Relaxed structures from a DFT study of an adlayer of iPr-dad on Al/Ni-terminated NiAl(110)

They can include metastable forms and reference structures, such as a clean host or a free molecule. Learned potentials proposed many of the starting structures, and made any amorphous part.

A slab (Al56C24H48N6Ni56), relaxed in rev-vdW-DF2 with the first 56 atoms held:
190
Lattice="14.112 0 0 -4.704 11.6418 0 0 0 27.5" pbc="T T F"
Ni 0 0 6
Ni 7.056 0 6
Al 4.704 0.832 6
Al 11.76 0.832 6
Ni 2.352 1.663 6
Ni 9.408 1.663 6
Al 0 2.495 6
Al 7.056 2.495 6
Ni 4.704 3.326 6
Ni 11.76 3.326 6
Al 2.352 4.158 6
Al 9.408 4.158 6
Ni 0 4.989 6
Ni 7.056 4.989 6
Al -2.352 5.821 6
Al 4.704 5.821 6
Ni 2.352 6.652 6
Ni 9.408 6.652 6
Al 0 7.484 6
Al 7.056 7.484 6
Ni -2.352 8.316 6
Ni 4.704 8.316 6
Al 2.352 9.147 6
Al 9.408 9.147 6
Ni 0 9.979 6
Ni 7.056 9.979 6
Al -2.352 10.81 6
Al 4.704 10.81 6
Ni 3.528 0 8.037
Ni 10.584 0 8.037
Al 1.176 0.832 8.037
Al 8.232 0.832 8.037
Ni 5.88 1.663 8.037
Ni 12.936 1.663 8.037
Al 3.528 2.495 8.037
Al 10.584 2.495 8.037
Ni 1.176 3.326 8.037
Ni 8.232 3.326 8.037
Al -1.176 4.158 8.037
Al 5.88 4.158 8.037
Ni 3.528 4.989 8.037
Ni 10.584 4.989 8.037
Al 1.176 5.821 8.037
Al 8.232 5.821 8.037
Ni -1.176 6.652 8.037
Ni 5.88 6.652 8.037
Al 3.528 7.484 8.037
Al 10.584 7.484 8.037
Ni 1.176 8.316 8.037
Ni 8.232 8.316 8.037
Al -1.176 9.147 8.037
Al 5.88 9.147 8.037
Ni -3.528 9.979 8.037
Ni 3.528 9.979 8.037
Al 1.176 10.81 8.037
Al 8.232 10.81 8.037
Al 11.765 0.847 10.003
Ni 9.413 1.702 10.008
Al -0.021 2.49 10.031
Al 2.331 4.174 10.012
Al 4.694 5.832 10.043
Al 7.059 7.485 10.018
Al 9.407 9.165 10.043
Ni -0.009 9.955 10.013
Al 4.733 10.816 10.041
Ni 2.37 11.636 10.038
Ni 9.402 11.636 10
Al 4.704 0.842 10.071
Ni 2.381 1.693 10.073
Al 7.041 2.496 10.06
Ni 11.738 3.369 10.132
Al 9.369 4.161 10.083
Ni -0.065 4.983 10.089
Ni 7.008 4.97 10.077
Al 11.749 5.836 10.138
Ni 2.358 6.662 10.084
Ni 9.448 6.658 10.075
Al -0.01 7.473 10.121
Ni -2.358 8.327 10.083
Al 2.358 9.117 10.064
Ni 7.045 9.965 10.073
Al -2.331 10.843 10.059
Ni 4.717 3.317 10.191
Ni 4.704 8.343 10.173
Ni 10.706 0.026 11.937
Ni 12.896 1.645 11.944
Ni 1.153 3.302 11.915
Ni 3.473 4.996 11.944
Ni 5.909 6.704 11.946
Ni 8.201 8.331 11.945
Ni -3.515 10.024 11.948
Ni 3.505 10.089 11.983
Al 1.159 10.717 12.01
Ni 3.515 0.055 12.07
Al 1.102 0.839 12.092
Al 8.406 0.796 12.069
Ni 6.11 1.388 12.056
Al 10.551 2.46 12.148
Ni 8.14 3.303 12.058
Ni 10.52 4.892 12.079
Al 1.145 5.769 12.115
Al 8.214 5.874 12.08
Ni -1.188 6.666 12.137
Ni 1.18 8.318 12.108
Al -1.152 9.211 12.107
Al 3.437 2.601 12.232
Al 10.525 7.588 12.179
Al 8.275 10.806 12.165
Al -1.125 4.121 12.332
Al 5.789 4.306 12.276
Al 3.565 7.394 12.251
Al 5.885 9.161 12.367
N 3.907 1.47 13.705
N 6.69 3.432 13.746
N -2.611 6.878 13.678
N 2.596 8.222 13.691
C 5.29 1.216 13.934
C 3.137 9.591 13.909
C 6.455 2.046 13.958
C 10.859 5.591 14.003
N -1.301 4.145 14.287
N 5.549 9.385 14.331
H 2.36 10.207 14.398
H 5.481 0.264 14.457
H 2.003 1.458 14.504
H 7.282 1.533 14.475
H 0.395 3.02 14.543
H 7.58 5.129 14.522
H 9.908 5.741 14.541
H -1.815 8.617 14.485
H 1.358 6.805 14.575
H 7.579 9.536 14.639
H 12.572 1.474 14.717
C 11.638 4.578 14.686
H 9.845 8.885 14.674
C 4.356 9.727 14.72
H -1.827 10.788 14.732
H 9.19 3.18 14.783
C 3.026 1.301 14.901
C 7.248 4.154 14.932
H 3.69 6.049 14.901
C 2.115 7.532 14.931
C -2.405 7.761 14.873
C -0.468 3.303 15.175
H 6.844 7.246 15.232
C 6.686 9.41 15.279
C 10.396 8.31 15.436
H 0.609 9.034 15.423
H 3.23 3.379 15.52
C -1.631 11.543 15.507
C 12.934 2.022 15.602
C 8.459 3.464 15.555
H 11.196 4.129 15.591
H 5.297 4.893 15.555
H -0.677 6.661 15.578
C 3.227 6.745 15.618
H 4.251 10.209 15.707
H 9.75 7.491 15.789
H 6.424 11.516 15.759
C 1.425 8.476 15.91
C 3.305 2.369 15.951
C 6.188 4.426 15.995
C -1.598 7.101 15.977
H 4.009 7.415 16.004
C 6.804 8.055 15.976
H -0.661 11.327 15.984
H -0.476 1.371 16.147
H 8.173 2.564 16.122
H 0.653 4.954 16.056
H 12.08 2.225 16.27
H 8.941 4.154 16.267
H -3.514 8.971 16.294
H 2.134 9.196 16.349
C 6.638 10.567 16.272
H -2.407 11.453 16.284
H 4.313 2.238 16.369
C 0.055 4.089 16.377
H 5.889 3.493 16.491
H 2.827 6.164 16.465
H -2.18 6.309 16.472
H 5.943 7.883 16.64
H 7.718 8.026 16.587
H -1.339 7.845 16.745
H 1 7.895 16.74
H 2.589 2.283 16.782
H 6.592 5.102 16.766
H 7.617 10.654 16.766
H 0.696 3.441 16.992
H -0.77 4.449 17.011
H 5.885 10.411 17.061

A slab (Al56C24H48N6Ni56), relaxed in rev-vdW-DF2 with the first 56 atoms held:
190
Lattice="14.112 0 0 -4.704 11.6418 0 0 0 27.5" pbc="T T F"
Ni 0 0 6
Ni 7.056 0 6
Al 4.704 0.832 6
Al 11.76 0.832 6
Ni 2.352 1.663 6
Ni 9.408 1.663 6
Al 0 2.495 6
Al 7.056 2.495 6
Ni 4.704 3.326 6
Ni 11.76 3.326 6
Al 2.352 4.158 6
Al 9.408 4.158 6
Ni 0 4.989 6
Ni 7.056 4.989 6
Al -2.352 5.821 6
Al 4.704 5.821 6
Ni 2.352 6.652 6
Ni 9.408 6.652 6
Al 0 7.484 6
Al 7.056 7.484 6
Ni -2.352 8.316 6
Ni 4.704 8.316 6
Al 2.352 9.147 6
Al 9.408 9.147 6
Ni 0 9.979 6
Ni 7.056 9.979 6
Al -2.352 10.81 6
Al 4.704 10.81 6
Ni 3.528 0 8.037
Ni 10.584 0 8.037
Al 1.176 0.832 8.037
Al 8.232 0.832 8.037
Ni 5.88 1.663 8.037
Ni 12.936 1.663 8.037
Al 3.528 2.495 8.037
Al 10.584 2.495 8.037
Ni 1.176 3.326 8.037
Ni 8.232 3.326 8.037
Al -1.176 4.158 8.037
Al 5.88 4.158 8.037
Ni 3.528 4.989 8.037
Ni 10.584 4.989 8.037
Al 1.176 5.821 8.037
Al 8.232 5.821 8.037
Ni -1.176 6.652 8.037
Ni 5.88 6.652 8.037
Al 3.528 7.484 8.037
Al 10.584 7.484 8.037
Ni 1.176 8.316 8.037
Ni 8.232 8.316 8.037
Al -1.176 9.147 8.037
Al 5.88 9.147 8.037
Ni -3.528 9.979 8.037
Ni 3.528 9.979 8.037
Al 1.176 10.81 8.037
Al 8.232 10.81 8.037
Ni 7.073 0.005 10.037
Al 11.767 0.833 10.004
Ni 9.431 1.671 9.975
Al -0.018 2.491 10.028
Al 2.34 4.173 10.01
Al 9.406 4.168 10.02
Al 7.05 7.475 10.028
Al 9.396 9.156 10.041
Ni -0.005 9.984 10.044
Al -2.346 10.828 10.042
Ni 9.392 11.628 9.995
Al 4.705 0.858 10.098
Ni 2.373 1.685 10.066
Al 7.048 2.489 10.059
Ni 11.756 3.365 10.135
Ni -0.057 4.991 10.088
Ni 7.023 4.967 10.066
Al 4.701 5.819 10.051
Al 11.751 5.835 10.129
Ni 2.359 6.676 10.076
Ni 9.435 6.655 10.083
Al -0.005 7.486 10.125
Ni -2.363 8.317 10.079
Al 2.356 9.135 10.071
Ni 7.037 9.952 10.079
Al 4.723 10.812 10.05
Ni 4.729 3.319 10.234
Ni 4.698 8.339 10.179
Ni 10.686 0.011 11.934
Ni 12.894 1.636 11.935
Ni 1.163 3.304 11.908
Ni 8.26 3.353 11.91
Ni 3.473 4.985 11.941
Ni -3.534 10.01 11.94
Ni 5.895 6.67 11.959
Ni 8.199 8.312 11.951
Ni 3.481 10.131 11.994
Al 1.155 10.826 12.025
Al 1.079 0.832 12.08
Al 8.383 0.859 12.1
Ni 6.116 1.562 12.118
Al 10.568 2.439 12.13
Ni 10.507 4.874 12.053
Al 1.152 5.782 12.109
Al 8.194 5.845 12.114
Ni -1.193 6.649 12.127
Ni 1.19 8.372 12.111
Al -1.154 9.198 12.105
Ni -1.257 11.638 12.05
Al 3.427 2.562 12.237
Al 3.565 7.389 12.244
Al 10.523 7.58 12.178
Al 8.26 10.794 12.166
Al -1.107 4.118 12.336
Al 5.819 4.24 12.39
Al 5.881 9.141 12.387
N 3.797 1.317 13.653
N -2.603 6.853 13.666
N 2.599 8.229 13.678
C 5.197 1.134 13.914
C 3.115 9.6 13.912
C 10.831 5.593 13.976
C 6.154 2.148 14.199
N 6.015 3.522 14.165
N -1.361 4.101 14.274
H 5.453 0.17 14.387
N 5.533 9.411 14.351
H 2.328 10.199 14.402
H 1.897 1.338 14.476
H 0.234 2.838 14.537
H 9.867 5.754 14.485
H -1.762 8.557 14.502
H 8.72 3.647 14.567
C 11.54 4.51 14.606
H 1.419 6.758 14.557
H 7.049 1.749 14.702
H 9.889 8.868 14.695
C 4.334 9.78 14.703
H 7.538 9.758 14.708
H 12.272 1.465 14.784
H 6.809 5.312 14.796
H -1.951 10.678 14.751
C 2.926 1.19 14.862
H 3.812 6.129 14.917
C 2.14 7.52 14.917
C -2.376 7.712 14.875
H 7.095 7.376 15.113
C -0.597 3.204 15.168
C 6.734 4.29 15.21
C 6.653 9.49 15.316
H 3.119 3.284 15.42
H 11.004 3.978 15.41
C 10.437 8.279 15.448
H 0.571 8.963 15.392
C 8.155 3.801 15.502
C -1.721 11.448 15.501
C 12.72 1.991 15.642
H -0.673 6.56 15.564
C 3.278 6.788 15.621
H 4.222 10.337 15.649
H 9.782 7.467 15.799
C 3.223 2.288 15.875
C 6.902 8.105 15.913
C 1.402 8.436 15.888
H -0.732 11.238 15.942
H 0.661 4.784 15.993
C -1.59 7.006 15.966
H 4.001 7.497 16.049
H 6.204 11.521 15.978
H 8.162 2.859 16.075
H 8.677 4.553 16.115
H 13.397 1.29 16.157
H 4.248 2.188 16.257
C 0.005 3.974 16.344
H 4.914 4.715 16.345
H -3.456 8.929 16.31
H 2.079 9.182 16.333
H -2.465 11.383 16.311
H 11.924 2.262 16.355
H -2.193 6.209 16.429
H 2.881 6.172 16.446
C 6.482 10.546 16.403
C 5.941 4.376 16.519
H 6.032 7.77 16.496
H 7.774 8.138 16.583
H 2.538 2.211 16.733
H 0.992 7.839 16.713
H -1.328 7.721 16.76
H 7.441 10.665 16.93
H 0.606 3.294 16.965
H 5.906 3.395 17.019
H -0.781 4.409 16.98
H 6.433 5.084 17.206
H 5.73 10.256 17.154

A slab (Al56C32H64N8Ni56), relaxed in rev-vdW-DF2 with the first 56 atoms held:
216
Lattice="14.112 0 0 -4.704 11.6418 0 0 0 27.5" pbc="T T F"
Ni 0 0 6
Ni 7.056 0 6
Al 4.704 0.832 6
Al 11.76 0.832 6
Ni 2.352 1.663 6
Ni 9.408 1.663 6
Al 0 2.495 6
Al 7.056 2.495 6
Ni 4.704 3.326 6
Ni 11.76 3.326 6
Al 2.352 4.158 6
Al 9.408 4.158 6
Ni 0 4.989 6
Ni 7.056 4.989 6
Al -2.352 5.821 6
Al 4.704 5.821 6
Ni 2.352 6.652 6
Ni 9.408 6.652 6
Al 0 7.484 6
Al 7.056 7.484 6
Ni -2.352 8.316 6
Ni 4.704 8.316 6
Al 2.352 9.147 6
Al 9.408 9.147 6
Ni 0 9.979 6
Ni 7.056 9.979 6
Al -2.352 10.81 6
Al 4.704 10.81 6
Ni 3.528 0 8.037
Ni 10.584 0 8.037
Al 1.176 0.832 8.037
Al 8.232 0.832 8.037
Ni 5.88 1.663 8.037
Ni 12.936 1.663 8.037
Al 3.528 2.495 8.037
Al 10.584 2.495 8.037
Ni 1.176 3.326 8.037
Ni 8.232 3.326 8.037
Al -1.176 4.158 8.037
Al 5.88 4.158 8.037
Ni 3.528 4.989 8.037
Ni 10.584 4.989 8.037
Al 1.176 5.821 8.037
Al 8.232 5.821 8.037
Ni -1.176 6.652 8.037
Ni 5.88 6.652 8.037
Al 3.528 7.484 8.037
Al 10.584 7.484 8.037
Ni 1.176 8.316 8.037
Ni 8.232 8.316 8.037
Al -1.176 9.147 8.037
Al 5.88 9.147 8.037
Ni -3.528 9.979 8.037
Ni 3.528 9.979 8.037
Al 1.176 10.81 8.037
Al 8.232 10.81 8.037
Ni 7.116 0.02 10.034
Al 4.735 0.831 10.05
Al 11.768 0.842 10.045
Ni 2.423 1.647 10.023
Al -0.014 2.441 10.048
Al 7.075 2.514 10.001
Al 2.357 4.153 10.006
Ni 7.024 5.008 10.016
Al -2.334 5.817 10.033
Al 7.027 7.471 10.017
Ni -0.005 9.947 10.045
Al -2.326 10.808 10.028
Al 4.728 10.81 10.016
Ni 9.443 1.69 10.09
Ni 11.763 3.339 10.093
Al 9.432 4.211 10.052
Ni -0.009 4.937 10.148
Al 4.685 5.807 10.051
Ni 2.336 6.644 10.11
Ni 9.427 6.688 10.127
Al -0.013 7.455 10.101
Ni -2.393 8.283 10.12
Al 2.357 9.116 10.069
Al 9.394 9.148 10.06
Ni 7.053 9.961 10.058
Ni 9.342 11.608 10.106
Ni 4.723 3.307 10.175
Ni 4.683 8.328 10.196
Ni 1.272 3.201 11.864
Ni 8.143 3.47 11.863
Ni 8.107 8.293 11.936
Ni -3.489 10.031 11.924
Ni 6.029 11.458 11.91
Al 1.204 0.805 12.013
Ni 6.067 1.617 11.962
Ni 3.477 4.929 11.97
Ni 10.709 5.032 12.027
Ni 5.858 6.62 11.956
Ni -1.319 6.733 12.039
Ni 3.528 10.145 11.961
Al 1.22 10.785 11.981
Ni -1.072 11.587 12.025
Ni 12.865 1.557 12.14
Al 10.499 2.612 12.142
Ni 1.147 8.284 12.073
Al -1.175 9.17 12.143
Al 8.357 0.896 12.187
Al -1.056 3.977 12.217
Al 8.189 5.846 12.159
Al 3.498 2.471 12.276
Al 1.104 5.649 12.27
Al 3.529 7.34 12.257
Al 5.825 4.17 12.422
Al 10.378 7.697 12.423
Al 8.315 10.657 12.418
Al 5.847 9.066 12.457
N 4.007 1.174 13.637
N 9.552 1.605 13.616
N 2.563 8.278 13.637
C 10.605 0.593 13.73
C 5.471 1.367 13.844
N -0.267 4.958 13.793
H 11.235 5.034 13.761
C -2.458 6.118 13.768
C 11.956 1.156 13.948
C -1.037 6.16 13.946
C 3.086 9.643 13.863
N 12.987 0.237 14
N 10.767 7.132 14.15
H 5.878 0.458 14.319
H 2.295 10.247 14.349
N 5.703 3.73 14.402
N 5.434 9.226 14.438
H 2.409 0.186 14.467
H 8.199 2.866 14.485
H -3.779 10.249 14.533
H 5.66 11.458 14.461
H 12.054 2.026 14.603
H 1.679 6.689 14.556
H -0.623 6.943 14.583
C 4.263 9.714 14.726
H 0.621 1.141 14.76
C 5.711 2.489 14.766
H 0.186 3.183 14.771
H 7.278 7.345 14.812
C 3.28 0.725 14.863
C 8.977 2.181 14.863
H 5.625 5.709 14.935
C 2.128 7.634 14.897
H 2.194 4.745 15.046
H 0.26 8.714 14.972
H 7.328 9.839 14.98
C -0.145 0.422 15.102
H 2.297 2.616 15.072
H 10.409 3.777 15.067
C 0.069 4.238 15.073
H -0.25 10.565 15.087
H 7.646 0.475 15.231
H 7.966 4.926 15.163
H 4.096 6.822 15.317
H -1.929 9.038 15.41
C -4.204 10.735 15.427
C 5.829 4.761 15.458
C 10.592 7.559 15.534
H 9.746 8.255 15.477
C 6.508 9.272 15.455
C 2.8 1.883 15.711
C 9.976 2.977 15.682
C 1.347 4.704 15.746
C 6.991 7.862 15.74
C 1.073 8.424 15.65
H 4.138 10.228 15.685
C -0.63 11.384 15.707
C 8.334 1.137 15.773
H 5.867 2.263 15.832
H 12.106 4.061 15.765
C 3.267 7.296 15.854
H 9.155 10.062 15.862
C 7.251 4.766 15.982
H 10.771 2.325 16.067
C -1.028 4.388 16.119
H 9.395 5.831 16.065
C -2.323 8.306 16.125
H 1.494 9.334 16.106
H 4.924 0.22 16.221
H 3.633 2.378 16.223
H 1.185 5.691 16.195
H 6.189 7.303 16.241
H -3.412 10.87 16.174
H 9.105 0.527 16.26
H 12.968 1.972 16.325
H 3.831 4.518 16.315
C 13.345 0.951 16.399
H -1.108 5.442 16.417
H -1.52 7.606 16.391
H 7.858 7.891 16.415
H 3.643 8.193 16.364
H 2.097 1.54 16.489
H 7.468 3.804 16.464
C 10.191 6.438 16.494
H 0.656 7.821 16.472
H -1.275 10.956 16.488
H 7.777 1.633 16.583
H 9.5 3.445 16.554
H 1.594 4.02 16.571
C 4.873 4.594 16.635
H 2.911 6.62 16.642
H 12.521 0.301 16.721
H 7.382 5.548 16.738
H 11.037 5.782 16.731
H 5.875 10.996 16.686
C 6.158 9.94 16.785
H -0.768 3.82 17.024
H -2.613 8.832 17.05
H -0.004 0.94 17.193
H 5.128 3.706 17.234
H 4.967 5.466 17.299
H 5.351 9.406 17.312
H 9.833 6.867 17.445
H 7.048 9.898 17.43

A slab (Al56C32H64N8Ni56), relaxed in rev-vdW-DF2 with the first 56 atoms held:
216
Lattice="14.112 0 0 -4.704 11.6418 0 0 0 27.5" pbc="T T F"
Ni 0 0 6
Ni 7.056 0 6
Al 4.704 0.832 6
Al 11.76 0.832 6
Ni 2.352 1.663 6
Ni 9.408 1.663 6
Al 0 2.495 6
Al 7.056 2.495 6
Ni 4.704 3.326 6
Ni 11.76 3.326 6
Al 2.352 4.158 6
Al 9.408 4.158 6
Ni 0 4.989 6
Ni 7.056 4.989 6
Al -2.352 5.821 6
Al 4.704 5.821 6
Ni 2.352 6.652 6
Ni 9.408 6.652 6
Al 0 7.484 6
Al 7.056 7.484 6
Ni -2.352 8.316 6
Ni 4.704 8.316 6
Al 2.352 9.147 6
Al 9.408 9.147 6
Ni 0 9.979 6
Ni 7.056 9.979 6
Al -2.352 10.81 6
Al 4.704 10.81 6
Ni 3.528 0 8.037
Ni 10.584 0 8.037
Al 1.176 0.832 8.037
Al 8.232 0.832 8.037
Ni 5.88 1.663 8.037
Ni 12.936 1.663 8.037
Al 3.528 2.495 8.037
Al 10.584 2.495 8.037
Ni 1.176 3.326 8.037
Ni 8.232 3.326 8.037
Al -1.176 4.158 8.037
Al 5.88 4.158 8.037
Ni 3.528 4.989 8.037
Ni 10.584 4.989 8.037
Al 1.176 5.821 8.037
Al 8.232 5.821 8.037
Ni -1.176 6.652 8.037
Ni 5.88 6.652 8.037
Al 3.528 7.484 8.037
Al 10.584 7.484 8.037
Ni 1.176 8.316 8.037
Ni 8.232 8.316 8.037
Al -1.176 9.147 8.037
Al 5.88 9.147 8.037
Ni -3.528 9.979 8.037
Ni 3.528 9.979 8.037
Al 1.176 10.81 8.037
Al 8.232 10.81 8.037
Ni 7.12 0.002 10.047
Ni 2.421 1.698 10.05
Al 7.069 2.488 9.991
Al 2.334 4.159 10.012
Al 9.442 4.157 10.033
Ni 7.03 4.979 10.01
Al 4.699 5.799 10.037
Al 7.048 7.463 10.021
Al 9.397 9.141 10.047
Ni 0.017 9.958 10.032
Al -2.309 10.843 10.034
Al 4.717 10.786 10.023
Al 4.735 0.839 10.06
Al 11.774 0.818 10.075
Ni 9.446 1.646 10.127
Al -0.017 2.456 10.08
Ni 11.777 3.306 10.146
Ni -0.07 4.929 10.087
Al -2.345 5.818 10.105
Ni 9.428 6.641 10.075
Ni 2.364 6.653 10.063
Al -0.016 7.454 10.103
Ni -2.361 8.312 10.064
Al 2.374 9.118 10.06
Ni 7.058 9.936 10.06
Ni 9.357 11.609 10.11
Ni 4.722 3.303 10.18
Ni 4.718 8.325 10.177
Ni 8.155 3.388 11.846
Ni 1.194 3.3 11.948
Ni 3.497 4.942 11.935
Ni 5.88 6.598 11.937
Ni -3.463 10.014 11.897
Ni 6.009 11.364 11.921
Al 1.22 0.84 12.002
Ni 6.091 1.611 11.979
Ni 10.68 4.842 12.048
Al 1.133 5.77 12.045
Ni 8.166 8.237 11.965
Ni 3.536 10.045 12.01
Al 1.232 10.796 11.994
Ni 3.64 0.017 12.065
Al 8.206 5.794 12.093
Ni -1.221 6.68 12.138
Al 10.484 7.579 12.124
Ni 1.162 8.337 12.055
Al -1.138 9.188 12.084
Al 8.356 0.822 12.237
Ni 12.885 1.625 12.171
Al 10.502 2.507 12.227
Al 3.542 7.356 12.203
Al 3.471 2.518 12.316
Al 8.321 10.643 12.331
Al 5.844 4.179 12.418
Al -1.068 4.112 12.53
Al 5.878 8.985 12.526
N 2.499 8.158 13.626
C 10.616 0.454 13.749
N 4.084 1.301 13.711
N 9.546 1.456 13.713
N -2.749 6.891 13.663
N 13.043 0.253 13.887
C 11.944 1.088 13.94
C 5.551 1.446 13.893
C 10.851 5.51 13.913
C 3.089 9.496 13.915
H -3.304 10.622 14.27
H 5.931 0.527 14.367
H 1.423 3.677 14.447
N 5.856 3.818 14.415
H 9.861 5.564 14.386
H -2.811 8.797 14.409
H 2.319 10.124 14.398
H 2.992 5.475 14.517
H 1.067 6.924 14.476
N 5.377 8.873 14.515
H 5.715 11.288 14.467
H 0.638 1.216 14.619
H 12.016 1.93 14.634
N -1.154 4.483 14.588
H -0.897 10.343 14.642
H 2.37 0.745 14.667
C 5.929 2.567 14.758
H 8.271 2.673 14.753
H 8.148 5.092 14.808
C 2.001 7.401 14.825
C 4.229 9.4 14.832
C 11.779 4.932 14.889
C -2.74 7.791 14.854
C -0.052 0.424 14.962
C 3.423 0.829 14.955
C 9.013 1.907 15.025
H 5.72 5.781 15.006
H -0.609 7.909 14.952
H 9.438 9.918 15.126
C -3.991 10.768 15.12
H 7.627 0.209 15.205
C 2.98 6.311 15.237
H 9.222 7.664 15.191
H 7.007 7.813 15.196
H 7.52 10.28 15.167
H 3.99 6.727 15.253
C -0.786 11.108 15.425
H 10.58 3.338 15.459
C 1.048 3.668 15.485
C 6.094 4.849 15.46
H 0.241 5.617 15.563
C -1.448 7.768 15.644
C 6.309 8.552 15.628
C -0.135 4.585 15.671
C 7.58 5.023 15.745
H 0.273 11.155 15.724
C 8.334 0.785 15.814
H 6.292 2.331 15.768
H 0.813 2.643 15.767
H 3.437 2.83 15.806
C 10.159 7.597 15.766
H 1.041 9.132 15.786
H 4.083 9.726 15.872
C 10.037 2.534 15.961
H 11.524 5.056 15.951
C 1.651 8.259 16.042
C 7.077 9.79 16.037
C 3.522 1.793 16.137
H -3.415 10.763 16.056
H 9.091 0.097 16.216
H 1.848 4.011 16.151
H 2.734 5.929 16.24
H -1.305 6.829 16.189
C 13.502 0.864 16.321
H 10.759 1.785 16.32
H 13 1.835 16.279
H 7.966 4.178 16.331
H 7.749 5.939 16.33
H 10.178 6.626 16.284
H -1.347 10.793 16.317
H -1.436 8.58 16.387
H 10.155 8.376 16.543
H 6.395 10.503 16.53
H 2.551 8.6 16.576
H 12.803 0.134 16.741
H 7.794 1.201 16.681
H 4.472 1.67 16.679
H 4.283 4.499 16.655
H 4.965 7.172 16.718
C 5.369 4.561 16.777
H 1.075 7.644 16.751
H 7.87 9.53 16.754
H 2.714 1.586 16.858
H 9.541 2.955 16.85
C 5.662 7.99 16.898
H 0.23 0.961 17.026
C -0.67 4.455 17.109
H -1.269 3.544 17.246
H 5.72 3.62 17.226
H -1.273 5.309 17.445
H 5.59 5.355 17.502
H 5.125 8.777 17.451
H 6.46 7.625 17.563
H 0.195 4.388 17.785
